Relaxed structures from a DFT study of cyclo[C(CH2)CHCHCHCH] adsorbed on Sc/Si-terminated ScSi(010) (axes c < a < b)

They can include metastable forms and reference structures, such as a clean host or a free molecule. Learned potentials proposed many of the starting structures, and made any amorphous part.

A slab (C6H6Sc32Si32), relaxed in rev-vdW-DF2 with the first 32 atoms held:
76
Lattice="10.8048 0 0 -0.896 10.7675 0 0 0 25" pbc="T T F"
Sc 0.619 0.673 6
Sc 6.022 0.673 6
Sc 3.096 3.365 6
Sc 8.499 3.365 6
Sc 0.171 6.057 6
Sc 5.574 6.057 6
Sc 2.648 8.749 6
Sc 8.051 8.749 6
Si 3.321 0.673 6.562
Si 8.723 0.673 6.562
Si 0.395 3.365 6.562
Si 5.798 3.365 6.562
Si 2.873 6.057 6.562
Si 8.275 6.057 6.562
Si -0.053 8.749 6.562
Si 5.35 8.749 6.562
Si 4.559 2.019 8.182
Si 9.961 2.019 8.182
Si 1.634 4.711 8.182
Si 7.036 4.711 8.182
Si 4.111 7.403 8.182
Si 9.514 7.403 8.182
Si 1.186 10.095 8.182
Si 6.588 10.095 8.182
Sc 1.858 2.019 8.744
Sc 7.26 2.019 8.744
Sc 4.335 4.711 8.744
Sc 9.738 4.711 8.744
Sc 1.41 7.403 8.744
Sc 6.812 7.403 8.744
Sc 3.887 10.095 8.744
Sc 9.289 10.095 8.744
Sc 4.56 2.021 10.94
Sc 9.964 2.022 10.928
Sc 1.631 4.709 10.925
Sc 4.114 7.406 10.928
Sc 1.185 10.094 10.948
Sc 6.587 10.092 10.925
Sc 7.039 4.714 10.954
Sc 9.507 7.396 10.956
Si 1.859 2.017 11.499
Si 7.265 2.025 11.491
Si 4.34 4.716 11.491
Si 9.732 4.715 11.516
Si 1.403 7.401 11.503
Si 6.816 7.399 11.517
Si 3.885 10.096 11.498
Si 9.289 10.088 11.503
Si 8.504 3.357 13.129
Si 0.181 6.05 13.107
Si 5.564 6.061 13.128
Si 8.044 8.759 13.107
Si 0.621 0.672 13.154
Si 6.024 0.681 13.16
Si 3.104 3.368 13.16
Si 2.648 8.75 13.154
Sc 3.324 0.677 13.586
Sc 8.72 0.674 13.565
Sc 0.4 3.367 13.578
Sc 5.815 3.384 13.601
Sc 2.873 6.055 13.565
Sc 5.351 8.754 13.577
Sc -0.08 8.718 13.777
Sc 8.27 6.055 13.97
C -0.61 8.125 15.927
C 9.445 5.644 16.106
C 9.201 7.057 16.067
C 7.774 7.203 16.106
C 8.204 4.955 16.228
H -0.369 5.193 16.156
C 7.173 5.919 16.229
H 7.256 8.161 16.153
H 8.082 3.88 16.34
H 6.109 5.722 16.339
H 0.368 7.85 16.36
H 9.854 9.078 16.37

A slab (C6H6Sc32Si32), relaxed in rev-vdW-DF2 with the first 32 atoms held:
76
Lattice="10.8048 0 0 -0.896 10.7675 0 0 0 25" pbc="T T F"
Sc 0.619 0.673 6
Sc 6.022 0.673 6
Sc 3.096 3.365 6
Sc 8.499 3.365 6
Sc 0.171 6.057 6
Sc 5.574 6.057 6
Sc 2.648 8.749 6
Sc 8.051 8.749 6
Si 3.321 0.673 6.562
Si 8.723 0.673 6.562
Si 0.395 3.365 6.562
Si 5.798 3.365 6.562
Si 2.873 6.057 6.562
Si 8.275 6.057 6.562
Si -0.053 8.749 6.562
Si 5.35 8.749 6.562
Si 4.559 2.019 8.182
Si 9.961 2.019 8.182
Si 1.634 4.711 8.182
Si 7.036 4.711 8.182
Si 4.111 7.403 8.182
Si 9.514 7.403 8.182
Si 1.186 10.095 8.182
Si 6.588 10.095 8.182
Sc 1.858 2.019 8.744
Sc 7.26 2.019 8.744
Sc 4.335 4.711 8.744
Sc 9.738 4.711 8.744
Sc 1.41 7.403 8.744
Sc 6.812 7.403 8.744
Sc 3.887 10.095 8.744
Sc 9.289 10.095 8.744
Sc 4.559 2.019 10.945
Sc 9.962 2.018 10.931
Sc 1.65 4.713 10.932
Sc 7.035 4.71 10.945
Sc 4.109 7.385 10.932
Sc 9.513 7.415 10.939
Sc 1.173 10.093 10.939
Sc 6.589 10.092 10.931
Si 1.862 2.02 11.5
Si 7.257 2.021 11.539
Si 4.349 4.697 11.536
Si 9.74 4.714 11.466
Si 1.408 7.403 11.496
Si 6.81 7.397 11.501
Si 3.883 10.089 11.464
Si 9.282 10.101 11.526
Si 5.998 0.642 13.071
Si 3.09 3.365 13.147
Si 8.524 3.391 13.075
Si 5.572 6.06 13.149
Si 0.621 0.676 13.166
Si 0.161 6.054 13.154
Si 8.047 8.746 13.166
Si 2.65 8.758 13.154
Sc 3.341 0.683 13.598
Sc 0.39 3.37 13.566
Sc 8.266 6.037 13.598
Sc 2.863 6.064 13.58
Sc -0.048 8.743 13.584
Sc 5.344 8.751 13.565
Sc 8.672 0.719 13.763
Sc 5.822 3.332 13.944
C 8.025 1.308 15.899
C 6.941 2.295 16.004
H 5.096 1.036 16.119
C 5.53 2.036 16.057
C 7.065 3.723 16.067
H 8.018 4.25 16.139
C 4.825 3.264 16.23
C 5.773 4.307 16.236
H 7.75 0.346 16.37
H 8.955 1.669 16.375
H 3.751 3.372 16.354
H 5.563 5.366 16.367

A slab (C6H6Sc32Si32), relaxed in rev-vdW-DF2 with the first 32 atoms held:
76
Lattice="10.8048 0 0 -0.896 10.7675 0 0 0 25" pbc="T T F"
Sc 0.619 0.673 6
Sc 6.022 0.673 6
Sc 3.096 3.365 6
Sc 8.499 3.365 6
Sc 0.171 6.057 6
Sc 5.574 6.057 6
Sc 2.648 8.749 6
Sc 8.051 8.749 6
Si 3.321 0.673 6.562
Si 8.723 0.673 6.562
Si 0.395 3.365 6.562
Si 5.798 3.365 6.562
Si 2.873 6.057 6.562
Si 8.275 6.057 6.562
Si -0.053 8.749 6.562
Si 5.35 8.749 6.562
Si 4.559 2.019 8.182
Si 9.961 2.019 8.182
Si 1.634 4.711 8.182
Si 7.036 4.711 8.182
Si 4.111 7.403 8.182
Si 9.514 7.403 8.182
Si 1.186 10.095 8.182
Si 6.588 10.095 8.182
Sc 1.858 2.019 8.744
Sc 7.26 2.019 8.744
Sc 4.335 4.711 8.744
Sc 9.738 4.711 8.744
Sc 1.41 7.403 8.744
Sc 6.812 7.403 8.744
Sc 3.887 10.095 8.744
Sc 9.289 10.095 8.744
Sc 4.556 2.02 10.931
Sc 9.96 2.019 10.945
Sc 1.645 4.713 10.939
Sc 7.035 4.713 10.931
Sc 4.11 7.391 10.938
Sc 9.514 7.42 10.932
Sc 1.168 10.092 10.932
Sc 6.588 10.096 10.945
Si 1.852 2.018 11.5
Si 7.262 2.018 11.539
Si 4.341 4.706 11.526
Si 9.74 4.716 11.465
Si 1.41 7.402 11.496
Si 6.813 7.409 11.5
Si 3.882 10.092 11.465
Si 9.274 10.109 11.536
Si 5.993 0.648 13.073
Si 0.622 0.673 13.149
Si 8.521 3.395 13.073
Si 8.051 8.745 13.148
Si 3.093 3.362 13.165
Si 0.168 6.048 13.154
Si 5.576 6.061 13.165
Si 2.657 8.752 13.154
Sc 3.323 0.668 13.566
Sc 0.374 3.355 13.598
Sc 2.866 6.062 13.584
Sc 8.28 6.055 13.565
Sc -0.045 8.742 13.58
Sc 5.357 8.771 13.598
Sc 5.846 3.321 13.762
Sc 8.691 0.702 13.945
C 6.483 2.731 15.898
C 7.561 1.739 16.004
C 7.43 0.311 16.061
C 8.973 1.99 16.062
H 9.413 2.987 16.13
H 5.577 10.557 16.128
C 9.67 0.756 16.236
C 7.821 10.487 16.234
H 10.744 0.642 16.364
H 5.549 2.374 16.37
H 6.76 3.69 16.373
H 8.024 9.427 16.363

A slab (C6H6Sc32Si32), relaxed in rev-vdW-DF2 with the first 32 atoms held:
76
Lattice="10.8048 0 0 -0.896 10.7675 0 0 0 25" pbc="T T F"
Sc 0.619 0.673 6
Sc 6.022 0.673 6
Sc 3.096 3.365 6
Sc 8.499 3.365 6
Sc 0.171 6.057 6
Sc 5.574 6.057 6
Sc 2.648 8.749 6
Sc 8.051 8.749 6
Si 3.321 0.673 6.562
Si 8.723 0.673 6.562
Si 0.395 3.365 6.562
Si 5.798 3.365 6.562
Si 2.873 6.057 6.562
Si 8.275 6.057 6.562
Si -0.053 8.749 6.562
Si 5.35 8.749 6.562
Si 4.559 2.019 8.182
Si 9.961 2.019 8.182
Si 1.634 4.711 8.182
Si 7.036 4.711 8.182
Si 4.111 7.403 8.182
Si 9.514 7.403 8.182
Si 1.186 10.095 8.182
Si 6.588 10.095 8.182
Sc 1.858 2.019 8.744
Sc 7.26 2.019 8.744
Sc 4.335 4.711 8.744
Sc 9.738 4.711 8.744
Sc 1.41 7.403 8.744
Sc 6.812 7.403 8.744
Sc 3.887 10.095 8.744
Sc 9.289 10.095 8.744
Sc 4.551 2.025 10.949
Sc 9.967 2.016 10.937
Sc 7.043 4.708 10.933
Sc 4.122 7.395 10.925
Sc 1.167 10.113 10.92
Sc 1.653 4.716 10.956
Sc 9.509 7.413 10.95
Sc 6.586 10.077 10.956
Si 1.864 2.033 11.527
Si 7.257 2.003 11.496
Si 4.335 4.707 11.519
Si 9.755 4.718 11.497
Si 1.395 7.396 11.457
Si 6.818 7.406 11.521
Si 3.895 10.111 11.457
Si 9.278 10.09 11.528
Si 2.615 8.781 12.925
Si 6.014 0.645 13.145
Si 0.595 0.698 13.13
Si 5.623 6.013 13.102
Si 0.202 6.07 13.147
Si 3.103 3.389 13.214
Si 8.509 3.358 13.158
Si 8.029 8.743 13.216
Sc 8.704 0.676 13.592
Sc 5.818 3.341 13.584
Sc 0.393 3.387 13.592
Sc 8.303 6.042 13.585
Sc 3.293 0.59 13.714
Sc 2.983 6.249 13.743
Sc 5.165 8.625 13.748
Sc 0.032 8.787 13.716
C 4.082 7.428 15.633
H 3.896 6.393 15.997
H 5.103 7.68 15.997
C 1.647 8.139 16.022
C 3.05 8.396 16.001
C 0.953 9.379 15.996
C 3.216 9.813 16.019
C 1.934 10.426 15.996
H 1.188 7.154 16.131
H 4.17 10.334 16.126
H 2.605 0.702 16.25
H -0.104 9.537 16.244

A slab (C6H6Sc32Si32), relaxed in rev-vdW-DF2 with the first 32 atoms held:
76
Lattice="10.8048 0 0 -0.896 10.7675 0 0 0 25" pbc="T T F"
Sc 0.619 0.673 6
Sc 6.022 0.673 6
Sc 3.096 3.365 6
Sc 8.499 3.365 6
Sc 0.171 6.057 6
Sc 5.574 6.057 6
Sc 2.648 8.749 6
Sc 8.051 8.749 6
Si 3.321 0.673 6.562
Si 8.723 0.673 6.562
Si 0.395 3.365 6.562
Si 5.798 3.365 6.562
Si 2.873 6.057 6.562
Si 8.275 6.057 6.562
Si -0.053 8.749 6.562
Si 5.35 8.749 6.562
Si 4.559 2.019 8.182
Si 9.961 2.019 8.182
Si 1.634 4.711 8.182
Si 7.036 4.711 8.182
Si 4.111 7.403 8.182
Si 9.514 7.403 8.182
Si 1.186 10.095 8.182
Si 6.588 10.095 8.182
Sc 1.858 2.019 8.744
Sc 7.26 2.019 8.744
Sc 4.335 4.711 8.744
Sc 9.738 4.711 8.744
Sc 1.41 7.403 8.744
Sc 6.812 7.403 8.744
Sc 3.887 10.095 8.744
Sc 9.289 10.095 8.744
Sc 9.971 2.011 10.925
Sc 7.016 4.729 10.92
Sc 4.116 7.4 10.936
Sc 9.505 7.408 10.949
Sc 1.191 10.091 10.933
Sc 4.553 2.029 10.95
Sc 1.631 4.693 10.956
Sc 6.607 10.1 10.955
Si 1.862 2.022 11.521
Si 7.244 2.012 11.457
Si 4.322 4.706 11.528
Si 9.744 4.728 11.457
Si 1.405 7.386 11.497
Si 6.817 7.417 11.527
Si 3.904 10.102 11.497
Si 9.288 10.09 11.519
Si 8.463 3.397 12.925
Si 0.668 0.629 13.103
Si 6.051 0.686 13.146
Si 0.163 6.028 13.145
Si 5.548 6.082 13.129
Si 3.073 3.359 13.216
Si 2.658 8.741 13.158
Si 8.056 8.773 13.214
Sc 3.347 0.657 13.585
Sc 2.852 6.06 13.592
Sc -0.034 8.725 13.584
Sc 5.346 8.77 13.592
Sc 8.831 0.865 13.742
Sc 0.208 3.24 13.748
Sc 5.88 3.404 13.716
Sc 8.246 5.974 13.714
C 9.921 2.046 15.634
H 9.736 1.011 15.998
H 0.137 2.3 15.999
C 7.485 2.759 16.021
C 8.889 3.013 16.001
C 6.793 3.999 15.996
C 9.057 4.43 16.021
C 7.775 5.045 15.996
H 7.025 1.774 16.129
H 10.011 4.95 16.13
H 5.735 4.159 16.242
H 7.551 6.089 16.248
